Relaxed surfaces of HgTiReNb (P4/nmm)

Miller indices refer to the conventional cell with roughly a = 3.1 Å, c = 14.0 Å. A slab's termination, or an adsorbate's site, needn't be the most stable one. Unless it was free, the lattice is the bulk crystal's, which may come from another functional.

A (001) slab (2 Hg, 2 Nb, 2 Re and 2 Ti atoms), relaxed in r2SCAN:
8
Lattice="3.1722 0 0 0 3.1722 0 0 0 26.551" pbc="T T F"
Hg 2.379 2.379 7.427
Ti 0.793 0.793 9.303
Re 2.379 2.379 10.819
Nb 0.793 0.793 12.379
Nb 2.379 2.379 14.172
Re 0.793 0.793 15.732
Ti 2.379 2.379 17.248
Hg 0.793 0.793 19.124

A (001) slab with H added as an adsorbate (1 H, 8 Hg, 8 Nb, 8 Re and 8 Ti atoms), relaxed in r2SCAN with the first 16 atoms held:
33
Lattice="6.3444 0 0 0 6.3444 0 0 0 26.551" pbc="T T F"
Hg 2.379 2.379 6.177
Hg 5.551 2.379 6.177
Hg 2.379 5.551 6.177
Hg 5.551 5.551 6.177
Ti 0.793 0.793 8.053
Ti 3.965 0.793 8.053
Ti 0.793 3.965 8.053
Ti 3.965 3.965 8.053
Re 2.379 2.379 9.569
Re 5.551 2.379 9.569
Re 2.379 5.551 9.569
Re 5.551 5.551 9.569
Nb 0.793 0.793 11.129
Nb 3.965 0.793 11.129
Nb 0.793 3.965 11.129
Nb 3.965 3.965 11.129
Nb 2.381 2.379 12.926
Nb 5.558 2.379 12.931
Nb 2.37 5.551 12.918
Nb 5.549 5.551 12.924
Re 0.789 0.796 14.494
Re 3.966 0.796 14.479
Re 0.789 3.962 14.494
Re 3.966 3.963 14.479
Ti 2.454 2.379 15.974
Ti 2.356 5.551 15.983
Ti 5.493 5.551 15.966
Ti 5.579 2.379 16.072
Hg 0.837 0.676 17.815
Hg 0.837 4.083 17.815
Hg 3.901 0.776 17.871
Hg 3.901 3.982 17.871
H 6.249 2.379 18.1

A (001) slab with H added as an adsorbate (1 H, 8 Hg, 8 Nb, 8 Re and 8 Ti atoms), relaxed in r2SCAN with the first 16 atoms held:
33
Lattice="6.3444 0 0 0 6.3444 0 0 0 26.551" pbc="T T F"
Hg 2.379 2.379 6.177
Hg 5.551 2.379 6.177
Hg 2.379 5.551 6.177
Hg 5.551 5.551 6.177
Ti 0.793 0.793 8.053
Ti 3.965 0.793 8.053
Ti 0.793 3.965 8.053
Ti 3.965 3.965 8.053
Re 2.379 2.379 9.569
Re 5.551 2.379 9.569
Re 2.379 5.551 9.569
Re 5.551 5.551 9.569
Nb 0.793 0.793 11.129
Nb 3.965 0.793 11.129
Nb 0.793 3.965 11.129
Nb 3.965 3.965 11.129
Nb 2.375 2.375 12.93
Nb 5.551 2.38 12.924
Nb 2.38 5.551 12.924
Nb 5.558 5.558 12.918
Re 0.797 0.797 14.495
Re 3.964 0.796 14.486
Re 0.796 3.964 14.486
Re 3.964 3.964 14.475
Ti 5.497 2.416 15.967
Ti 2.416 5.497 15.967
Ti 5.566 5.566 15.988
Ti 2.369 2.369 16.069
Hg 0.724 0.724 17.778
Hg 4.052 0.757 17.854
Hg 4.001 4.001 17.872
Hg 0.757 4.052 17.854
H 2.057 2.057 18.105

A (001) slab with H added as an adsorbate (1 H, 8 Hg, 8 Nb, 8 Re and 8 Ti atoms), relaxed in r2SCAN with the first 16 atoms held:
33
Lattice="6.3444 0 0 0 6.3444 0 0 0 26.551" pbc="T T F"
Hg 2.379 2.379 6.177
Hg 5.551 2.379 6.177
Hg 2.379 5.551 6.177
Hg 5.551 5.551 6.177
Ti 0.793 0.793 8.053
Ti 3.965 0.793 8.053
Ti 0.793 3.965 8.053
Ti 3.965 3.965 8.053
Re 2.379 2.379 9.569
Re 5.551 2.379 9.569
Re 2.379 5.551 9.569
Re 5.551 5.551 9.569
Nb 0.793 0.793 11.129
Nb 3.965 0.793 11.129
Nb 0.793 3.965 11.129
Nb 3.965 3.965 11.129
Nb 2.379 2.38 12.922
Nb 5.551 2.378 12.929
Nb 2.379 5.551 12.922
Nb 5.551 5.553 12.929
Re 0.795 0.793 14.492
Re 3.963 0.793 14.492
Re 0.794 3.965 14.485
Re 3.965 3.965 14.485
Ti 5.551 2.35 16.011
Ti 2.379 2.408 15.975
Ti 2.379 5.522 15.975
Ti 5.551 5.581 16.011
Hg 0.786 3.965 17.848
Hg 3.973 3.965 17.848
Hg 0.717 0.793 17.903
Hg 4.041 0.793 17.903
H 2.379 0.793 18.788

A (001) slab with H added as an adsorbate (1 H, 8 Hg, 8 Nb, 8 Re and 8 Ti atoms), relaxed in r2SCAN with the first 16 atoms held:
33
Lattice="6.3444 0 0 0 6.3444 0 0 0 26.551" pbc="T T F"
Hg 2.379 2.379 6.177
Hg 5.551 2.379 6.177
Hg 2.379 5.551 6.177
Hg 5.551 5.551 6.177
Ti 0.793 0.793 8.053
Ti 3.965 0.793 8.053
Ti 0.793 3.965 8.053
Ti 3.965 3.965 8.053
Re 2.379 2.379 9.569
Re 5.551 2.379 9.569
Re 2.379 5.551 9.569
Re 5.551 5.551 9.569
Nb 0.793 0.793 11.129
Nb 3.965 0.793 11.129
Nb 0.793 3.965 11.129
Nb 3.965 3.965 11.129
Nb 2.379 2.379 12.924
Nb 5.551 2.379 12.923
Nb 2.379 5.551 12.923
Nb 5.551 5.551 12.922
Re 0.796 0.796 14.486
Re 3.963 0.796 14.486
Re 0.796 3.963 14.486
Re 3.963 3.963 14.486
Ti 5.551 2.379 15.96
Ti 2.379 5.551 15.96
Ti 5.551 5.551 16.009
Ti 2.379 2.379 16.06
Hg 0.745 0.745 17.839
Hg 4.013 0.745 17.839
Hg 0.745 4.013 17.839
Hg 4.013 4.013 17.839
H 2.379 2.379 18.111
